Relaxed structures from a DFT study of these cases:
- pseudomorphic Nb on Ag(100)
- Nb (Im-3m)

They can include metastable forms and reference structures, such as a clean host or a free molecule. Learned potentials proposed many of the starting structures, and made any amorphous part.

Whole layers (Ag9Nb, net moment 0.4 μB), relaxed in r2SCAN+rVV10 with the first 2 atoms held:
10
Lattice="2.8829 0 0 0 2.8829 0 0 0 38.3" pbc="T T F"
Ag 0 0 2
Ag 1.441 1.441 4.039
Ag 0 0 6.085
Ag 1.441 1.441 8.131
Ag 0 0 10.171
Ag 1.441 1.441 12.214
Ag 0 0 14.256
Ag 1.441 1.441 16.292
Ag 0 0 18.33
Nb 1.441 1.441 20.43

Whole layers (Ag9Nb, net moment 0.2 μB), relaxed in PBEsol with the first 2 atoms held:
10
Lattice="2.8668 0 0 0 2.8668 0 0 0 38.0859" pbc="T T F"
Ag 0 0 1.989
Ag 1.433 1.433 4.016
Ag 0 0 6.049
Ag 1.433 1.433 8.083
Ag 0 0 10.112
Ag 1.433 1.433 12.144
Ag 0 0 14.176
Ag 1.433 1.433 16.199
Ag 0 0 18.23
Nb 1.433 1.433 20.3

Whole layers (Ag9Nb), relaxed in rev-vdW-DF2 with the first 2 atoms held:
10
Lattice="2.9051 0 0 0 2.9051 0 0 0 38.5961" pbc="T T F"
Ag 0 0 2.015
Ag 1.453 1.453 4.07
Ag 0 0 6.13
Ag 1.453 1.453 8.19
Ag 0 0 10.246
Ag 1.453 1.453 12.304
Ag 0 0 14.362
Ag 1.453 1.453 16.412
Ag 0 0 18.468
Nb 1.453 1.453 20.553

Whole layers (Ag9Nb, net moment 0.3 μB), relaxed in RPBE with the first 2 atoms held:
10
Lattice="2.9775 0 0 0 2.9775 0 0 0 39.5578" pbc="T T F"
Ag 0 0 2.066
Ag 1.489 1.489 4.171
Ag 0 0 6.284
Ag 1.489 1.489 8.397
Ag 0 0 10.505
Ag 1.489 1.489 12.617
Ag 0 0 14.727
Ag 1.489 1.489 16.832
Ag 0 0 18.938
Nb 1.489 1.489 21.024

Whole layers (Ag9Nb2), relaxed in PBEsol with the first 2 atoms held:
11
Lattice="2.8668 0 0 0 2.8668 0 0 0 38.0859" pbc="T T F"
Ag 0 0 1.989
Ag 1.433 1.433 4.016
Ag 0 0 6.049
Ag 1.433 1.433 8.082
Ag 0 0 10.111
Ag 1.433 1.433 12.142
Ag 0 0 14.168
Ag 1.433 1.433 16.199
Ag 0 0 18.243
Nb 1.433 1.433 20.375
Nb 0 0 22.549

Whole layers (Ag9Nb2), relaxed in rev-vdW-DF2 with the first 2 atoms held:
11
Lattice="2.9051 0 0 0 2.9051 0 0 0 38.5961" pbc="T T F"
Ag 0 0 2.015
Ag 1.453 1.453 4.07
Ag 0 0 6.133
Ag 1.453 1.453 8.194
Ag 0 0 10.253
Ag 1.453 1.453 12.313
Ag 0 0 14.368
Ag 1.453 1.453 16.43
Ag 0 0 18.501
Nb 1.453 1.453 20.645
Nb 0 0 22.819

Whole layers (Ag9Nb2), relaxed in rev-vdW-DF2 with the first 2 atoms held:
11
Lattice="2.9051 0 0 0 2.9051 0 0 0 38.5961" pbc="T T F"
Ag 0 0 2.015
Ag 1.453 1.453 4.07
Ag 0.001 0 6.133
Ag 1.454 1.453 8.195
Ag 0.002 0 10.254
Ag 1.455 1.453 12.315
Ag 0.003 0.001 14.372
Ag 1.457 1.454 16.432
Ag 0.005 0.003 18.503
Nb 1.449 1.446 20.672
Nb 0.312 0.309 22.761

Whole layers (Ag9Nb2), relaxed in RPBE with the first 2 atoms held:
11
Lattice="2.9775 0 0 0 2.9775 0 0 0 39.5578" pbc="T T F"
Ag 0 0 2.066
Ag 1.489 1.489 4.171
Ag 0 0 6.285
Ag 1.489 1.489 8.399
Ag 0.001 0.001 10.509
Ag 1.49 1.49 12.621
Ag 0.001 0.001 14.729
Ag 1.488 1.488 16.841
Ag 2.973 2.973 18.963
Nb 1.492 1.492 21.184
Nb 2.595 2.595 23.177

Whole layers (Ag9Nb2), relaxed in r2SCAN+rVV10 with the first 2 atoms held:
11
Lattice="2.8829 0 0 0 2.8829 0 0 0 38.3" pbc="T T F"
Ag 0 0 2
Ag 1.441 1.441 4.039
Ag 2.882 2.882 6.088
Ag 1.44 1.44 8.134
Ag 2.881 2.881 10.177
Ag 1.439 1.439 12.221
Ag 2.88 2.88 14.26
Ag 1.439 1.439 16.305
Ag 2.88 2.88 18.358
Nb 1.439 1.439 20.521
Nb 2.878 2.878 22.716

Whole layers (Ag9Nb3), relaxed in PBEsol with the first 2 atoms held:
12
Lattice="2.8668 0 0 0 2.8668 0 0 0 38.0859" pbc="T T F"
Ag 0 0 1.989
Ag 1.433 1.433 4.016
Ag 0 0 6.049
Ag 1.433 1.433 8.082
Ag 0 0 10.113
Ag 1.434 1.434 12.148
Ag 0 0 14.176
Ag 1.434 1.434 16.208
Ag 0 0 18.251
Nb 1.434 1.434 20.388
Nb 0.001 0.001 22.668
Nb 1.434 1.434 24.869

Whole layers (Ag9Nb3), relaxed in rev-vdW-DF2 with the first 2 atoms held:
12
Lattice="2.9051 0 0 0 2.9051 0 0 0 38.5961" pbc="T T F"
Ag 0 0 2.015
Ag 1.453 1.453 4.07
Ag 0.001 0.001 6.13
Ag 1.454 1.454 8.192
Ag 0.002 0.002 10.251
Ag 1.454 1.454 12.313
Ag 0.002 0.002 14.368
Ag 1.455 1.455 16.429
Ag 0.005 0.005 18.498
Nb 1.468 1.468 20.644
Nb 0.184 0.184 22.894
Nb 1.895 1.895 25.028

Whole layers (Ag9Nb3), relaxed in RPBE with the first 2 atoms held:
12
Lattice="2.9775 0 0 0 2.9775 0 0 0 39.5578" pbc="T T F"
Ag 0 0 2.066
Ag 1.489 1.489 4.171
Ag 0 0 6.283
Ag 1.49 1.49 8.396
Ag 0.001 0.001 10.506
Ag 1.49 1.49 12.619
Ag 0.002 0.002 14.726
Ag 1.491 1.491 16.84
Ag 0.008 0.008 18.961
Nb 1.508 1.508 21.129
Nb 0.291 0.291 23.297
Nb 2.117 2.117 25.319

Whole layers (Ag9Nb3), relaxed in r2SCAN+rVV10 with the first 2 atoms held:
12
Lattice="2.8829 0 0 0 2.8829 0 0 0 38.3" pbc="T T F"
Ag 0 0 2
Ag 1.441 1.441 4.039
Ag 0 0 6.086
Ag 1.441 1.441 8.133
Ag 2.883 2.883 10.177
Ag 1.441 1.441 12.225
Ag 0 0 14.265
Ag 1.442 1.442 16.31
Ag 0.001 0.001 18.36
Nb 1.443 1.443 20.523
Nb 0.003 0.003 22.821
Nb 1.447 1.447 25.049

Whole layers (Ag9Nb), relaxed in r2SCAN+rVV10 with the first 2 atoms held:
10
Lattice="2.8829 0 0 0 2.8829 0 0 0 38.3" pbc="T T F"
Ag 0 0 2
Ag 1.441 1.441 4.039
Ag 0 0 6.085
Ag 1.441 1.441 8.133
Ag 0 0 10.179
Ag 1.441 1.441 12.22
Ag 0 0 14.262
Ag 1.441 1.441 16.308
Nb 0 0 18.445
Ag 1.441 1.441 20.534

Whole layers (Ag9Nb), relaxed in PBEsol with the first 2 atoms held:
10
Lattice="2.8668 0 0 0 2.8668 0 0 0 38.0859" pbc="T T F"
Ag 0 0 1.989
Ag 1.433 1.433 4.016
Ag 0 0 6.048
Ag 1.433 1.433 8.082
Ag 0 0 10.117
Ag 1.433 1.433 12.146
Ag 0 0 14.176
Ag 1.433 1.433 16.215
Nb 0 0 18.327
Ag 1.433 1.433 20.385

Whole layers (Ag9Nb), relaxed in rev-vdW-DF2 with the first 2 atoms held:
10
Lattice="2.9051 0 0 0 2.9051 0 0 0 38.5961" pbc="T T F"
Ag 0 0 2.015
Ag 1.453 1.453 4.07
Ag 0 0 6.13
Ag 1.453 1.453 8.193
Ag 0 0 10.256
Ag 1.453 1.453 12.312
Ag 0 0 14.372
Ag 1.453 1.453 16.436
Nb 0 0 18.558
Ag 1.453 1.453 20.635

Whole layers (Ag9Nb), relaxed in RPBE with the first 2 atoms held:
10
Lattice="2.9775 0 0 0 2.9775 0 0 0 39.5578" pbc="T T F"
Ag 0 0 2.066
Ag 1.489 1.489 4.171
Ag 0 0 6.283
Ag 1.489 1.489 8.398
Ag 0 0 10.512
Ag 1.489 1.489 12.619
Ag 0 0 14.734
Ag 1.489 1.489 16.851
Nb 0 0 18.981
Ag 1.489 1.489 21.066
